Relaxed surfaces of Ag2MgSnTe4 (I-4)

Miller indices refer to the conventional cell with roughly a = 6.5 Å, c = 12.6 Å. A slab's termination, or an adsorbate's site, needn't be the most stable one. Unless it was free, the lattice is the bulk crystal's, which may come from another functional.

A (101) slab (6 Ag, 3 Mg, 3 Sn and 12 Te atoms), relaxed in r2SCAN+rVV10 with the first 12 atoms held:
24
Lattice="6.4527 0 0 -3.2263 7.119 0 0 0 30.9424" pbc="T T F"
Mg 0 1.366 11.514
Te 1.601 6.35 12.238
Ag 3.226 4.195 12.952
Te 1.613 2.034 13.677
Ag 0 7.023 14.39
Te -1.601 4.888 15.114
Sn 0 2.733 15.828
Te 4.839 0.582 16.531
Mg 3.226 5.561 17.266
Te 1.601 3.426 17.99
Ag 3.226 1.27 18.704
Te -1.613 6.228 19.429
Te 1.047 4.928 7.596
Ag 3.081 6.422 8.351
Ag 2.849 3.507 9
Te 1.74 0.854 9.352
Sn 0.011 5.707 10.06
Te -1.607 3.545 10.783
Ag 0.183 4.262 20.282
Te 4.983 2.033 20.698
Sn 3.244 6.949 21.626
Mg 2.825 2.507 22.321
Te 1.581 4.945 22.518
Te 1.533 0.594 23.721

A (101) slab (12 Ag, 6 Mg, 6 Sn and 24 Te atoms), relaxed in r2SCAN+rVV10 with the first 26 atoms held:
48
Lattice="7.816 0 0 -2.4888 11.7545 0 0 0 31.6559" pbc="T T F"
Mg 3.908 5.313 11.514
Mg -1.244 11.191 11.514
Te -0.029 1.798 12.238
Te 2.634 7.675 12.238
Ag 5.152 1.207 12.952
Ag 0 7.084 12.952
Te 3.85 3.568 13.677
Te -1.303 9.446 13.677
Ag 1.244 2.978 14.39
Ag 3.908 8.855 14.39
Te -0.039 5.318 15.114
Te 2.624 11.195 15.114
Sn 5.152 4.749 15.828
Sn 0 10.627 15.828
Te 1.196 1.229 16.531
Te 3.86 7.106 16.531
Mg 6.397 0.643 17.266
Mg 1.244 6.52 17.266
Te 5.123 3.005 17.99
Te -0.029 8.882 17.99
Ag 2.489 2.414 18.704
Ag 5.152 8.292 18.704
Te 1.186 4.775 19.429
Te 3.85 10.653 19.429
Ag 6.397 4.185 20.142
Ag 1.244 10.063 20.142
Te 1.625 8.489 7.66
Te 6.618 2.871 7.764
Ag 7.113 0.413 8.532
Ag -0.468 7.724 9.083
Ag 4.469 2.061 9.247
Te 2.699 4.189 9.292
Te 5.367 9.795 9.425
Sn 2.657 9.327 9.976
Sn 0.134 3.581 10.067
Te 1.397 11.705 10.831
Te 6.54 5.871 10.853
Te 2.451 0.665 20.811
Te 5.02 6.504 20.871
Mg -1.596 8.941 21.269
Sn 7.559 0.449 21.512
Sn 2.367 6.017 21.587
Mg 3.724 2.575 22.3
Te 6.448 2.724 22.514
Te 0.807 8.163 22.461
Ag 2.951 9.692 22.474
Te 5.312 10.326 23.515
Te 2.454 4.423 23.774

A (103) slab (6 Ag, 3 Mg, 3 Sn and 12 Te atoms), relaxed in r2SCAN+rVV10 with the first 10 atoms held:
24
Lattice="6.4527 0 0 -3.2263 11.5738 0 0 0 24.5622" pbc="T T F"
Sn 0 8.876 10.286
Te -1.601 11.101 10.738
Ag 3.226 1.74 11.171
Te 1.613 3.942 11.61
Ag 3.226 6.178 12.055
Te 1.601 8.403 12.507
Mg 3.226 10.615 12.94
Te 4.839 1.264 13.366
Sn 0 3.479 13.824
Te 4.852 5.705 14.276
Te 2.22 4.27 7.61
Te 1.107 9.093 7.774
Ag 2.56 6.861 8.386
Te 4.228 2.621 8.707
Ag 3.08 10.253 9.007
Mg -0.047 4.307 9.338
Te -1.578 6.636 9.873
Ag 0.144 7.865 14.853
Ag 2.635 0.825 14.991
Te -1.818 9.92 15.221
Mg 2.723 5.333 15.934
Te 1.348 2.965 16.18
Sn 1.907 9.932 16.242
Te 1.475 7.35 17.258

A (211) slab (8 Ag, 4 Mg, 4 Sn and 16 Te atoms), relaxed in r2SCAN+rVV10 with the first 12 atoms held:
32
Lattice="7.816 0 0 -0.1747 12.0138 0 0 0 25.3014" pbc="T T F"
Ag 6.397 5.988 10.717
Te 3.791 6.841 11.077
Ag 5.152 1.694 11.421
Te 2.518 2.548 11.781
Mg 3.733 9.415 12.124
Te 1.118 10.287 12.474
Sn 2.489 5.121 12.828
Te 7.68 5.969 13.166
Ag 1.244 0.828 13.531
Te 6.455 1.681 13.891
Ag 7.641 8.548 14.235
Te 5.007 9.402 14.595
Te 2.512 4.105 7.521
Sn 4.585 2.294 7.915
Te 0.866 11.935 8.062
Ag 3.451 11.783 8.636
Te 7.464 7.656 8.74
Ag 1.93 6.263 9.126
Mg 1.125 2.467 9.281
Te 6.41 3.466 9.668
Sn -0.049 10.089 9.93
Te 5.189 11.061 10.507
Mg 6.345 4.216 15.026
Te 3.681 5.303 15.347
Sn 4.941 12.007 15.531
Ag 2.852 8.118 15.654
Te 2.594 0.913 16.049
Ag 1.778 3.595 16.31
Mg 0.771 10.855 16.691
Te 0.541 8.251 16.976
Te 7.252 3.294 17.617
Te 6.706 0.539 17.858
